Relaxed surfaces of Ta3BC2 (P-3m1)

Miller indices refer to the conventional cell with roughly a = 3.2 Å, c = 7.9 Å. A slab's termination, or an adsorbate's site, needn't be the most stable one. Unless it was free, the lattice is the bulk crystal's, which may come from another functional.

A (01-12) slab (5 B, 10 C and 15 Ta atoms), relaxed in r2SCAN:
30
Lattice="3.1833 0 0 0 9.5558 0 0 0 23.9334" pbc="T T F"
B 0 9.55 7.319
C 0 3.221 7.445
C 0 6.348 7.455
Ta 1.592 1.659 7.556
Ta 1.592 4.802 7.631
Ta 1.592 7.916 7.612
B 1.592 1.599 9.701
C 1.592 4.801 9.695
C 1.592 7.964 9.72
Ta 0 9.548 9.74
Ta 0 3.189 9.763
Ta 0 6.405 9.753
Ta 1.592 1.555 11.979
B 0 3.181 11.967
Ta 1.592 4.807 11.954
C 0 6.386 11.978
Ta 1.592 7.959 11.967
C 0 9.533 11.956
C 1.592 1.562 14.239
Ta 0 3.173 14.17
B 1.592 4.764 14.233
Ta 0 6.371 14.194
C 1.592 7.954 14.213
Ta 0 9.514 14.181
Ta 1.592 1.56 16.302
Ta 1.592 8.002 16.321
Ta 1.592 4.703 16.377
C 0 0.015 16.478
C 0 3.141 16.489
B 0 6.368 16.614
